Relaxed structures: Fm-3m SrF2(111) on Pmn21 Cu3AsS4(010)

6 cells of SrF2(111) on 2 of Cu3AsS4(010), with [1-21] along [100]; the film is strained by +3.7% and −0.3% in the plane and −1.4% along its normal. The learned potential PET-MAD placed the film on the substrate, for up to three pairs of terminations. DFT then relaxed up to 6 Å on each side of the interface, with the rest of the substrate held and the rest of the film rigid, and the same atoms of each slab alone.

The interface (16 As, 48 Cu, 72 F, 64 S and 36 Sr atoms), relaxed in r2SCAN+rVV10:
236
Lattice="0 7.3351 0 -12.2147 0 0 0 0 57.6" pbc="T T F"
S -11.546 1.859 6.92
S -5.438 1.859 6.92
S -11.544 5.47 6.922
S -5.437 5.47 6.922
Cu -9.489 1.772 7.637
Cu -3.382 1.772 7.637
Cu -9.488 5.554 7.638
Cu -3.381 5.554 7.638
S -8.39 3.664 7.896
S -2.282 3.664 7.896
As -6.136 3.664 8.003
As -0.029 3.664 8.003
Cu -12.137 7.332 8.13
Cu -6.029 7.332 8.13
S -8.333 7.331 8.236
S -2.226 7.331 8.236
S -11.462 3.672 10.123
Cu -9.183 3.666 10.071
S -5.355 3.672 10.123
Cu -3.075 3.666 10.071
S -11.416 7.334 10.301
As -9.173 7.333 10.315
S -5.309 7.334 10.301
As -3.065 7.333 10.315
Cu -6.151 1.872 11.241
Cu -0.043 1.872 11.241
Cu -6.153 5.469 11.246
Cu -0.045 5.469 11.246
S -8.408 1.86 11.307
S -2.3 1.86 11.307
S -8.411 5.471 11.308
S -2.304 5.471 11.308
S -11.461 1.839 13.373
Cu -9.205 1.821 13.432
S -5.354 1.839 13.373
Cu -3.098 1.821 13.432
S -11.461 5.497 13.373
Cu -9.205 5.515 13.432
S -5.354 5.497 13.373
Cu -3.098 5.515 13.432
As -12.213 3.668 14.442
S -8.344 3.668 14.415
As -6.106 3.668 14.442
S -2.236 3.668 14.415
S -8.382 0 14.524
Cu -6.113 0 14.517
S -2.275 0 14.524
Cu -0.006 0 14.517
S -11.436 3.668 16.532
Cu -9.167 3.668 16.539
S -5.329 3.668 16.532
Cu -3.06 3.668 16.539
S -11.397 0 16.641
As -9.159 0 16.613
S -5.29 0 16.641
As -3.052 0 16.613
Cu -6.151 1.847 17.624
Cu -0.044 1.847 17.624
Cu -6.151 5.488 17.624
Cu -0.044 5.488 17.624
S -8.408 1.829 17.684
S -2.3 1.829 17.684
S -8.408 5.506 17.684
S -2.3 5.506 17.684
S -11.461 1.839 19.755
Cu -9.205 1.821 19.815
S -5.354 1.839 19.755
Cu -3.098 1.821 19.815
S -11.461 5.497 19.755
Cu -9.205 5.515 19.815
S -5.354 5.497 19.755
Cu -3.098 5.515 19.815
As -12.213 3.668 20.825
S -8.344 3.668 20.798
As -6.106 3.668 20.825
S -2.236 3.668 20.798
S -8.382 0 20.906
Cu -6.113 0 20.9
S -2.275 0 20.906
Cu -0.006 0 20.9
S -11.436 3.668 22.915
Cu -9.167 3.668 22.922
S -5.329 3.668 22.915
Cu -3.06 3.668 22.922
S -11.397 0 23.023
As -9.159 0 22.996
S -5.29 0 23.023
As -3.052 0 22.996
Cu -6.151 1.847 24.007
Cu -0.044 1.847 24.007
Cu -6.151 5.488 24.007
Cu -0.044 5.488 24.007
S -8.408 1.829 24.066
S -2.3 1.829 24.066
S -8.408 5.506 24.066
S -2.3 5.506 24.066
S -11.466 1.801 26.149
S -5.363 1.802 26.144
S -11.468 5.532 26.141
S -5.363 5.532 26.144
Cu -9.212 1.798 26.2
Cu -3.111 1.79 26.196
Cu -9.212 5.531 26.2
Cu -3.11 5.527 26.196
S -8.363 3.664 27.135
S -2.242 3.657 27.108
As -6.121 3.668 27.157
As 0 3.664 27.161
S -8.404 7.334 27.319
S -2.262 7.328 27.279
Cu -12.199 -0.001 27.39
Cu -6.127 0 27.376
S -11.4 3.725 29.236
Cu -3.008 3.659 29.244
Cu -9.132 3.624 29.283
S -5.275 3.67 29.255
As -9.181 7.328 29.44
As -3.007 7.325 29.39
S -5.261 0.002 29.502
S -11.432 0.19 29.559
Cu -6.377 1.851 29.817
Cu -0.231 5.612 29.753
Cu -6.361 5.492 29.85
S -2.379 1.837 30.427
Cu -0.18 2.045 30.378
S -8.455 5.465 30.433
S -2.329 5.472 30.42
S -8.448 1.806 30.493
F -12.009 2.942 32.238
F -5.887 7.092 32.742
F -7.89 3.489 32.816
F -3.892 3.467 32.8
F -9.986 7.138 32.801
F -1.819 7.146 32.971
Sr -9.921 2.195 33.464
Sr -5.893 2.213 33.516
Sr -1.875 2.191 33.532
Sr -7.928 5.901 33.505
Sr -3.859 5.871 33.484
Sr -11.999 6.032 33.538
F -10.096 4.604 34.242
F -7.917 0.982 34.317
F -3.9 0.987 34.335
F -1.683 4.587 34.255
F -5.893 4.671 34.334
F -11.977 1.054 34.353
F -3.827 5.888 35.941
F -5.899 2.246 35.971
F -1.835 2.243 35.987
F -9.947 2.251 35.952
F -11.997 5.942 35.969
F -7.96 5.897 35.958
Sr -11.995 1.027 36.787
Sr -7.932 1.01 36.771
Sr -3.862 1.003 36.775
Sr -9.971 4.666 36.753
Sr -5.893 4.675 36.768
Sr -1.815 4.674 36.758
F -12.001 3.444 37.569
F -7.929 3.444 37.569
F -3.857 3.444 37.569
F -9.965 7.112 37.569
F -5.893 7.112 37.569
F -1.822 7.112 37.569
F -12.001 1.022 39.247
F -7.929 1.022 39.247
F -3.858 1.022 39.247
F -9.965 4.689 39.247
F -5.894 4.689 39.247
F -1.822 4.689 39.247
Sr -12.001 3.456 40.051
Sr -7.929 3.456 40.051
Sr -3.858 3.456 40.051
Sr -9.965 7.123 40.051
Sr -5.893 7.123 40.051
Sr -1.822 7.123 40.051
F -9.965 2.222 40.855
F -5.893 2.222 40.855
F -1.822 2.222 40.855
F -12.001 5.889 40.855
F -7.929 5.889 40.855
F -3.857 5.889 40.855
F -12.001 3.467 42.533
F -7.929 3.467 42.533
F -3.858 3.467 42.533
F -9.965 7.135 42.533
F -5.894 7.135 42.533
F -1.822 7.135 42.533
Sr -9.965 2.233 43.337
Sr -5.893 2.233 43.337
Sr -1.822 2.233 43.337
Sr -12.001 5.901 43.337
Sr -7.929 5.901 43.337
Sr -3.858 5.901 43.337
F -12.001 0.999 44.141
F -7.929 0.999 44.141
F -3.857 0.999 44.141
F -9.965 4.667 44.141
F -5.893 4.667 44.141
F -1.822 4.667 44.141
F -9.965 2.244 45.819
F -5.894 2.244 45.819
F -1.822 2.244 45.819
F -12.001 5.912 45.819
F -7.929 5.912 45.819
F -3.858 5.912 45.819
Sr -12.004 1.012 46.626
Sr -7.932 1.012 46.626
Sr -3.861 1.012 46.626
Sr -9.968 4.68 46.626
Sr -5.897 4.68 46.626
Sr -1.825 4.68 46.626
F -12 3.447 47.438
F -7.928 3.447 47.438
F -3.856 3.447 47.438
F -9.964 7.115 47.438
F -5.892 7.115 47.438
F -1.821 7.115 47.438
F -11.998 1.037 49.087
F -7.926 1.037 49.087
F -3.855 1.037 49.087
F -9.962 4.704 49.087
F -5.891 4.704 49.087
F -1.819 4.704 49.087
Sr -12 3.469 49.894
Sr -7.929 3.469 49.894
Sr -3.857 3.469 49.894
Sr -9.965 7.136 49.894
Sr -5.893 7.136 49.894
Sr -1.821 7.136 49.894
F -9.962 2.256 50.673
F -5.891 2.256 50.673
F -1.819 2.256 50.673
F -11.998 5.924 50.673
F -7.926 5.924 50.673
F -3.855 5.924 50.673

The strained slab of Fm-3m SrF2(111) alone (72 F and 36 Sr atoms), relaxed in r2SCAN+rVV10:
108
Lattice="0 7.3351 0 -12.2147 0 0 0 0 32" pbc="T T F"
F -11.999 3.425 7.019
F -7.927 3.428 7.023
F -3.854 3.426 7.02
F -9.963 7.096 7.02
F -5.891 7.096 7.022
F -1.818 7.094 7.02
Sr -9.966 2.214 7.8
Sr -5.893 2.214 7.801
Sr -1.821 2.212 7.8
Sr -12 5.881 7.802
Sr -7.93 5.883 7.8
Sr -3.857 5.88 7.801
F -11.998 0.975 8.61
F -7.928 0.979 8.611
F -3.855 0.979 8.609
F -9.968 4.648 8.608
F -5.892 4.645 8.609
F -1.82 4.645 8.61
F -9.968 2.238 10.256
F -5.893 2.237 10.257
F -1.82 2.236 10.256
F -12.002 5.904 10.259
F -7.929 5.904 10.256
F -3.857 5.905 10.256
Sr -12.001 1.004 11.07
Sr -7.929 1.004 11.07
Sr -3.857 1.004 11.07
Sr -9.967 4.67 11.07
Sr -5.895 4.672 11.07
Sr -1.822 4.671 11.069
F -12.001 3.441 11.877
F -7.93 3.441 11.877
F -3.858 3.441 11.877
F -9.965 7.108 11.877
F -5.894 7.108 11.877
F -1.822 7.108 11.877
F -12.001 1.018 13.555
F -7.93 1.018 13.555
F -3.858 1.018 13.555
F -9.965 4.686 13.555
F -5.894 4.686 13.555
F -1.822 4.686 13.555
Sr -12.001 3.452 14.359
Sr -7.93 3.452 14.359
Sr -3.858 3.452 14.359
Sr -9.965 7.12 14.359
Sr -5.894 7.12 14.359
Sr -1.822 7.12 14.359
F -9.965 2.218 15.163
F -5.894 2.218 15.163
F -1.822 2.218 15.163
F -12.001 5.886 15.163
F -7.93 5.886 15.163
F -3.858 5.886 15.163
F -12.001 3.463 16.841
F -7.93 3.463 16.841
F -3.858 3.463 16.841
F -9.965 7.131 16.841
F -5.894 7.131 16.841
F -1.822 7.131 16.841
Sr -9.965 2.229 17.645
Sr -5.894 2.229 17.645
Sr -1.822 2.229 17.645
Sr -12.001 5.897 17.645
Sr -7.93 5.897 17.645
Sr -3.858 5.897 17.645
F -12.001 0.996 18.449
F -7.93 0.996 18.449
F -3.858 0.996 18.449
F -9.965 4.663 18.449
F -5.894 4.663 18.449
F -1.822 4.663 18.449
F -9.965 2.241 20.128
F -5.894 2.241 20.128
F -1.822 2.241 20.128
F -12.001 5.908 20.128
F -7.93 5.908 20.128
F -3.858 5.908 20.128
Sr -12.005 1.009 20.934
Sr -7.933 1.009 20.934
Sr -3.861 1.009 20.934
Sr -9.969 4.676 20.934
Sr -5.897 4.676 20.934
Sr -1.826 4.676 20.934
F -12 3.444 21.746
F -7.929 3.444 21.746
F -3.857 3.444 21.746
F -9.964 7.111 21.746
F -5.893 7.111 21.746
F -1.821 7.111 21.746
F -11.998 1.033 23.395
F -7.927 1.033 23.395
F -3.855 1.033 23.395
F -9.963 4.701 23.395
F -5.891 4.701 23.395
F -1.819 4.701 23.395
Sr -12.001 3.465 24.202
Sr -7.929 3.465 24.202
Sr -3.858 3.465 24.202
Sr -9.965 7.133 24.202
Sr -5.894 7.133 24.202
Sr -1.822 7.133 24.202
F -9.963 2.253 24.981
F -5.891 2.253 24.981
F -1.819 2.253 24.981
F -11.998 5.92 24.981
F -7.927 5.92 24.981
F -3.855 5.92 24.981
